Relaxed structures from a DFT study of Ta(NH)Br adsorbed on N-terminated ε-TaN(10-11)

They can include metastable forms and reference structures, such as a clean host or a free molecule. Learned potentials proposed many of the starting structures, and made any amorphous part.

A slab (BrHN49Ta49), relaxed in rev-vdW-DF2 with the first 56 atoms held:
100
Lattice="10.7408 0 0 0 10.4199 0 0 0 25" pbc="T T F"
N 3.712 1.023 6
N 9.083 3.628 6
N 3.712 6.233 6
N 9.083 8.838 6
Ta 5.541 0 6.553
Ta 0.17 2.605 6.553
Ta 5.541 5.21 6.553
Ta 0.17 7.815 6.553
Ta 2.224 0 6.961
N 7.594 0.559 6.961
Ta 7.594 2.605 6.961
N 2.224 3.164 6.961
Ta 2.224 5.21 6.961
N 7.594 5.769 6.961
Ta 7.594 7.815 6.961
N 2.224 8.374 6.961
Ta 9.648 0 7.369
Ta 4.277 2.605 7.369
Ta 9.648 5.21 7.369
Ta 4.277 7.815 7.369
N 0.735 1.023 7.922
N 6.106 3.628 7.922
N 0.735 6.233 7.922
N 6.106 8.838 7.922
N 5.292 1.023 8.447
N 10.662 3.628 8.447
N 5.292 6.233 8.447
N 10.662 8.838 8.447
Ta 7.12 0 9
Ta 1.75 2.605 9
Ta 7.12 5.21 9
Ta 1.75 7.815 9
Ta 3.803 0 9.408
N 9.174 0.559 9.408
Ta 9.174 2.605 9.408
N 3.803 3.164 9.408
Ta 3.803 5.21 9.408
N 9.174 5.769 9.408
Ta 9.174 7.815 9.408
N 3.803 8.374 9.408
Ta 0.486 0 9.816
Ta 5.857 2.605 9.816
Ta 0.486 5.21 9.816
Ta 5.857 7.815 9.816
N 2.315 1.023 10.369
N 7.685 3.628 10.369
N 2.315 6.233 10.369
N 7.685 8.838 10.369
N 6.872 1.023 10.894
N 1.501 3.628 10.894
N 6.872 6.233 10.894
N 1.501 8.838 10.894
Ta 8.7 0 11.447
Ta 3.33 2.605 11.447
Ta 8.7 5.21 11.447
Ta 3.33 7.815 11.447
N 0.02 0.562 11.832
N 5.379 8.364 11.842
Ta 0.019 2.6 11.859
N 5.384 3.15 11.863
Ta 5.397 5.186 11.851
N 0.016 5.773 11.86
Ta 0.03 7.81 11.873
Ta 5.385 10.408 11.853
Ta 7.437 2.61 12.269
Ta 2.068 5.209 12.273
Ta 7.431 7.806 12.262
Ta 2.068 10.406 12.269
N 3.899 1.029 12.789
N 9.273 3.631 12.805
N 3.908 6.217 12.785
N 9.252 8.833 12.786
N 8.403 1.011 13.331
N 3.034 3.599 13.349
N 8.423 6.223 13.348
N 3.065 8.79 13.34
Ta 10.273 0.036 13.858
Ta 4.979 2.593 13.941
Ta 10.347 5.245 13.939
Ta 4.989 7.797 13.907
N 1.604 0.56 14.29
Ta 1.494 2.61 14.319
N 7.005 3.184 14.327
Ta 6.879 5.199 14.274
N 1.644 5.813 14.335
N 6.998 8.369 14.334
Ta 6.871 10.387 14.257
Ta 1.561 7.805 14.373
Ta 9.107 2.642 14.608
Ta 3.733 5.234 14.594
Ta 9.075 7.886 14.594
Ta 3.743 10.374 14.667
N 5.392 0.936 15.157
N 0.006 3.631 15.155
N 5.383 6.185 15.158
N 10.702 8.893 15.335
N 2.67 9.271 16.122
Ta 0.977 10.358 16.208
H 3.069 8.748 16.906
Br 0.178 0.699 18.402

A slab (BrHN49Ta49), relaxed in rev-vdW-DF2 with the first 56 atoms held:
100
Lattice="10.7408 0 0 0 10.4199 0 0 0 25" pbc="T T F"
N 3.712 1.023 6
N 9.083 3.628 6
N 3.712 6.233 6
N 9.083 8.838 6
Ta 5.541 0 6.553
Ta 0.17 2.605 6.553
Ta 5.541 5.21 6.553
Ta 0.17 7.815 6.553
Ta 2.224 0 6.961
N 7.594 0.559 6.961
Ta 7.594 2.605 6.961
N 2.224 3.164 6.961
Ta 2.224 5.21 6.961
N 7.594 5.769 6.961
Ta 7.594 7.815 6.961
N 2.224 8.374 6.961
Ta 9.648 0 7.369
Ta 4.277 2.605 7.369
Ta 9.648 5.21 7.369
Ta 4.277 7.815 7.369
N 0.735 1.023 7.922
N 6.106 3.628 7.922
N 0.735 6.233 7.922
N 6.106 8.838 7.922
N 5.292 1.023 8.447
N 10.662 3.628 8.447
N 5.292 6.233 8.447
N 10.662 8.838 8.447
Ta 7.12 0 9
Ta 1.75 2.605 9
Ta 7.12 5.21 9
Ta 1.75 7.815 9
Ta 3.803 0 9.408
N 9.174 0.559 9.408
Ta 9.174 2.605 9.408
N 3.803 3.164 9.408
Ta 3.803 5.21 9.408
N 9.174 5.769 9.408
Ta 9.174 7.815 9.408
N 3.803 8.374 9.408
Ta 0.486 0 9.816
Ta 5.857 2.605 9.816
Ta 0.486 5.21 9.816
Ta 5.857 7.815 9.816
N 2.315 1.023 10.369
N 7.685 3.628 10.369
N 2.315 6.233 10.369
N 7.685 8.838 10.369
N 6.872 1.023 10.894
N 1.501 3.628 10.894
N 6.872 6.233 10.894
N 1.501 8.838 10.894
Ta 8.7 0 11.447
Ta 3.33 2.605 11.447
Ta 8.7 5.21 11.447
Ta 3.33 7.815 11.447
N 0.019 0.574 11.802
Ta 5.386 5.201 11.846
Ta 5.394 10.412 11.848
Ta 0.009 2.607 11.863
N 5.386 3.161 11.86
N 0.011 5.762 11.869
Ta 0.025 7.801 11.867
N 5.379 8.372 11.853
Ta 7.446 2.615 12.278
Ta 2.061 5.209 12.268
Ta 7.436 7.807 12.261
Ta 2.084 10.408 12.256
N 3.924 1.021 12.792
N 9.259 3.632 12.827
N 3.894 6.228 12.789
N 9.275 8.832 12.805
N 8.425 0.982 13.312
N 3.038 3.606 13.343
N 3.025 8.792 13.349
N 8.417 6.209 13.38
Ta 10.389 0.019 13.831
Ta 10.347 5.184 13.948
Ta 4.952 7.841 13.92
Ta 4.993 2.615 13.95
N 1.673 0.581 14.295
Ta 1.498 2.591 14.268
N 6.984 3.226 14.295
Ta 6.841 5.218 14.257
N 1.611 5.821 14.318
Ta 1.453 7.837 14.311
N 6.963 8.395 14.281
Ta 6.959 10.412 14.421
Ta 3.753 0.035 14.6
Ta 3.709 5.258 14.597
Ta 9.078 2.454 14.691
Ta 8.984 7.943 14.652
N 5.353 0.993 15.194
N 10.73 3.531 15.159
N 5.353 6.197 15.155
N 0.004 8.94 15.324
N 8.09 1.132 16.068
Ta 9.468 10.113 16.433
H 7.421 1.473 16.773
Br 10.024 9.7 18.8

A slab (BrHN49Ta49), relaxed in rev-vdW-DF2 with the first 56 atoms held:
100
Lattice="10.7408 0 0 0 10.4199 0 0 0 25" pbc="T T F"
N 3.712 1.023 6
N 9.083 3.628 6
N 3.712 6.233 6
N 9.083 8.838 6
Ta 5.541 0 6.553
Ta 0.17 2.605 6.553
Ta 5.541 5.21 6.553
Ta 0.17 7.815 6.553
Ta 2.224 0 6.961
N 7.594 0.559 6.961
Ta 7.594 2.605 6.961
N 2.224 3.164 6.961
Ta 2.224 5.21 6.961
N 7.594 5.769 6.961
Ta 7.594 7.815 6.961
N 2.224 8.374 6.961
Ta 9.648 0 7.369
Ta 4.277 2.605 7.369
Ta 9.648 5.21 7.369
Ta 4.277 7.815 7.369
N 0.735 1.023 7.922
N 6.106 3.628 7.922
N 0.735 6.233 7.922
N 6.106 8.838 7.922
N 5.292 1.023 8.447
N 10.662 3.628 8.447
N 5.292 6.233 8.447
N 10.662 8.838 8.447
Ta 7.12 0 9
Ta 1.75 2.605 9
Ta 7.12 5.21 9
Ta 1.75 7.815 9
Ta 3.803 0 9.408
N 9.174 0.559 9.408
Ta 9.174 2.605 9.408
N 3.803 3.164 9.408
Ta 3.803 5.21 9.408
N 9.174 5.769 9.408
Ta 9.174 7.815 9.408
N 3.803 8.374 9.408
Ta 0.486 0 9.816
Ta 5.857 2.605 9.816
Ta 0.486 5.21 9.816
Ta 5.857 7.815 9.816
N 2.315 1.023 10.369
N 7.685 3.628 10.369
N 2.315 6.233 10.369
N 7.685 8.838 10.369
N 6.872 1.023 10.894
N 1.501 3.628 10.894
N 6.872 6.233 10.894
N 1.501 8.838 10.894
Ta 8.7 0 11.447
Ta 3.33 2.605 11.447
Ta 8.7 5.21 11.447
Ta 3.33 7.815 11.447
N 5.379 3.154 11.842
N 0.02 5.771 11.833
N 0.016 0.563 11.86
Ta 0.03 2.6 11.873
Ta 5.385 5.199 11.853
Ta 0.019 7.809 11.859
N 5.384 8.36 11.863
Ta 5.396 10.396 11.851
Ta 7.431 2.597 12.262
Ta 2.068 5.196 12.269
Ta 7.437 7.82 12.269
Ta 2.068 10.419 12.273
N 3.909 1.008 12.785
N 9.252 3.623 12.787
N 3.899 6.239 12.789
N 9.273 8.841 12.805
N 8.423 1.013 13.348
N 3.065 3.58 13.341
N 8.403 6.221 13.331
N 3.034 8.809 13.349
Ta 10.347 0.035 13.94
Ta 4.989 2.588 13.907
Ta 10.273 5.247 13.859
Ta 4.98 7.803 13.941
N 1.644 0.603 14.335
N 6.998 3.16 14.334
Ta 6.871 5.178 14.258
N 1.605 5.771 14.291
Ta 1.495 7.821 14.319
N 7.005 8.394 14.327
Ta 6.879 10.41 14.274
Ta 1.562 2.594 14.374
Ta 3.732 0.025 14.594
Ta 9.074 2.675 14.594
Ta 9.107 7.852 14.609
Ta 3.743 5.164 14.667
N 5.383 0.975 15.158
N 5.391 6.147 15.157
N 0.007 8.84 15.155
N 10.703 3.682 15.336
N 2.672 4.055 16.121
Ta 0.981 5.143 16.208
H 3.073 3.534 16.906
Br 0.192 5.913 18.404

A slab (BrHN49Ta49), relaxed in rev-vdW-DF2 with the first 56 atoms held:
100
Lattice="10.7408 0 0 0 10.4199 0 0 0 25" pbc="T T F"
N 3.712 1.023 6
N 9.083 3.628 6
N 3.712 6.233 6
N 9.083 8.838 6
Ta 5.541 0 6.553
Ta 0.17 2.605 6.553
Ta 5.541 5.21 6.553
Ta 0.17 7.815 6.553
Ta 2.224 0 6.961
N 7.594 0.559 6.961
Ta 7.594 2.605 6.961
N 2.224 3.164 6.961
Ta 2.224 5.21 6.961
N 7.594 5.769 6.961
Ta 7.594 7.815 6.961
N 2.224 8.374 6.961
Ta 9.648 0 7.369
Ta 4.277 2.605 7.369
Ta 9.648 5.21 7.369
Ta 4.277 7.815 7.369
N 0.735 1.023 7.922
N 6.106 3.628 7.922
N 0.735 6.233 7.922
N 6.106 8.838 7.922
N 5.292 1.023 8.447
N 10.662 3.628 8.447
N 5.292 6.233 8.447
N 10.662 8.838 8.447
Ta 7.12 0 9
Ta 1.75 2.605 9
Ta 7.12 5.21 9
Ta 1.75 7.815 9
Ta 3.803 0 9.408
N 9.174 0.559 9.408
Ta 9.174 2.605 9.408
N 3.803 3.164 9.408
Ta 3.803 5.21 9.408
N 9.174 5.769 9.408
Ta 9.174 7.815 9.408
N 3.803 8.374 9.408
Ta 0.486 0 9.816
Ta 5.857 2.605 9.816
Ta 0.486 5.21 9.816
Ta 5.857 7.815 9.816
N 2.315 1.023 10.369
N 7.685 3.628 10.369
N 2.315 6.233 10.369
N 7.685 8.838 10.369
N 6.872 1.023 10.894
N 1.501 3.628 10.894
N 6.872 6.233 10.894
N 1.501 8.838 10.894
Ta 8.7 0 11.447
Ta 3.33 2.605 11.447
Ta 8.7 5.21 11.447
Ta 3.33 7.815 11.447
N 0.019 0.574 11.802
Ta 5.386 5.201 11.846
Ta 5.394 10.412 11.848
Ta 0.009 2.607 11.863
N 5.386 3.161 11.86
N 0.011 5.762 11.87
Ta 0.025 7.802 11.867
N 5.379 8.372 11.853
Ta 7.446 2.615 12.278
Ta 2.061 5.209 12.268
Ta 7.436 7.807 12.261
Ta 2.084 10.408 12.255
N 3.924 1.021 12.792
N 9.259 3.633 12.828
N 3.894 6.228 12.789
N 9.275 8.832 12.805
N 8.425 0.982 13.312
N 3.038 3.606 13.343
N 3.025 8.792 13.349
N 8.417 6.209 13.38
Ta 10.389 0.019 13.831
Ta 4.993 2.615 13.95
Ta 10.347 5.184 13.948
Ta 4.952 7.841 13.92
N 1.673 0.581 14.295
Ta 1.497 2.591 14.268
N 6.983 3.226 14.295
Ta 6.841 5.218 14.257
N 1.611 5.821 14.318
Ta 1.452 7.838 14.311
N 6.963 8.395 14.281
Ta 6.96 10.412 14.421
Ta 3.753 0.035 14.6
Ta 3.71 5.258 14.597
Ta 9.079 2.454 14.691
Ta 8.983 7.944 14.652
N 5.353 0.993 15.194
N 10.73 3.531 15.159
N 5.353 6.197 15.155
N 0.004 8.942 15.326
N 8.09 1.133 16.068
Ta 9.466 10.112 16.434
H 7.422 1.472 16.775
Br 9.975 9.698 18.811

A slab (BrHN49Ta49), relaxed in rev-vdW-DF2 with the first 56 atoms held:
100
Lattice="10.7408 0 0 0 10.4199 0 0 0 25" pbc="T T F"
N 3.712 1.023 6
N 9.083 3.628 6
N 3.712 6.233 6
N 9.083 8.838 6
Ta 5.541 0 6.553
Ta 0.17 2.605 6.553
Ta 5.541 5.21 6.553
Ta 0.17 7.815 6.553
Ta 2.224 0 6.961
N 7.594 0.559 6.961
Ta 7.594 2.605 6.961
N 2.224 3.164 6.961
Ta 2.224 5.21 6.961
N 7.594 5.769 6.961
Ta 7.594 7.815 6.961
N 2.224 8.374 6.961
Ta 9.648 0 7.369
Ta 4.277 2.605 7.369
Ta 9.648 5.21 7.369
Ta 4.277 7.815 7.369
N 0.735 1.023 7.922
N 6.106 3.628 7.922
N 0.735 6.233 7.922
N 6.106 8.838 7.922
N 5.292 1.023 8.447
N 10.662 3.628 8.447
N 5.292 6.233 8.447
N 10.662 8.838 8.447
Ta 7.12 0 9
Ta 1.75 2.605 9
Ta 7.12 5.21 9
Ta 1.75 7.815 9
Ta 3.803 0 9.408
N 9.174 0.559 9.408
Ta 9.174 2.605 9.408
N 3.803 3.164 9.408
Ta 3.803 5.21 9.408
N 9.174 5.769 9.408
Ta 9.174 7.815 9.408
N 3.803 8.374 9.408
Ta 0.486 0 9.816
Ta 5.857 2.605 9.816
Ta 0.486 5.21 9.816
Ta 5.857 7.815 9.816
N 2.315 1.023 10.369
N 7.685 3.628 10.369
N 2.315 6.233 10.369
N 7.685 8.838 10.369
N 6.872 1.023 10.894
N 1.501 3.628 10.894
N 6.872 6.233 10.894
N 1.501 8.838 10.894
Ta 8.7 0 11.447
Ta 3.33 2.605 11.447
Ta 8.7 5.21 11.447
Ta 3.33 7.815 11.447
N 0.004 5.773 11.841
Ta 5.403 10.392 11.85
N 0.018 0.555 11.853
Ta 0.028 2.595 11.862
N 5.382 3.163 11.854
Ta 5.375 5.207 11.862
Ta 0.018 7.81 11.852
N 5.391 8.353 11.868
Ta 2.082 0.004 12.262
Ta 7.434 2.603 12.268
Ta 2.058 5.196 12.262
Ta 7.45 7.818 12.28
N 3.928 1.01 12.785
N 9.263 3.619 12.789
N 3.874 6.233 12.81
N 9.276 8.834 12.806
N 8.426 1.009 13.339
N 3.074 3.595 13.342
N 3.06 8.824 13.323
N 8.387 6.202 13.371
Ta 10.355 0.028 13.926
Ta 4.991 2.584 13.929
Ta 10.269 5.203 13.871
Ta 4.979 7.791 13.945
N 1.673 0.59 14.319
Ta 1.547 2.591 14.283
N 7.005 3.17 14.336
Ta 6.824 5.18 14.276
N 1.542 5.809 14.258
Ta 1.53 7.853 14.266
N 7.016 8.393 14.334
Ta 6.894 10.403 14.274
Ta 3.74 0.03 14.596
Ta 9.115 2.624 14.595
Ta 3.632 5.189 14.694
Ta 9.114 7.851 14.657
N 0.062 8.855 15.119
N 5.393 0.957 15.16
N 5.338 6.142 15.169
N 0.037 3.61 15.338
N 10.102 6.252 15.777
Ta 1.105 5.058 16.215
H 9.384 5.84 16.403
Br 1.608 4.76 18.595
